Relaxed surfaces of BaSc2Te4 (P2/m)

Miller indices refer to the conventional cell with roughly a = 7.3 Å, b = 4.2 Å, c = 8.6 Å, beta = 106.4°. A slab's termination, or an adsorbate's site, needn't be the most stable one. Unless it was free, the lattice is the bulk crystal's, which may come from another functional.

A (001) slab (4 Ba, 8 Sc and 16 Te atoms), relaxed in r2SCAN:
28
Lattice="7.2335 0 0 0 8.6622 0 0 0 31.9111" pbc="T T F"
Ba 1.21 2.166 8.359
Te 5.951 2.166 10.299
Te 2.486 4.376 10.273
Te 6.064 6.497 10.258
Te 2.486 8.617 10.273
Sc 0.01 4.397 11.921
Sc 3.705 6.497 11.898
Sc 0.01 8.597 11.921
Sc 3.541 2.166 11.96
Te 1.273 6.497 13.541
Te 4.785 0.006 13.578
Te 1.183 2.166 13.553
Te 4.785 4.325 13.578
Ba 6.058 6.497 15.943
Ba 5.988 2.166 15.968
Te 0.028 4.337 18.333
Te 0.028 8.656 18.333
Te 3.54 2.166 18.37
Te 3.63 6.497 18.358
Sc 4.802 0.065 19.99
Sc 1.108 2.166 20.013
Sc 4.802 4.266 19.99
Sc 1.271 6.497 19.951
Te 2.327 0.045 21.638
Te 2.327 4.286 21.638
Te 6.095 6.497 21.612
Te 5.983 2.166 21.653
Ba 3.603 6.497 23.552
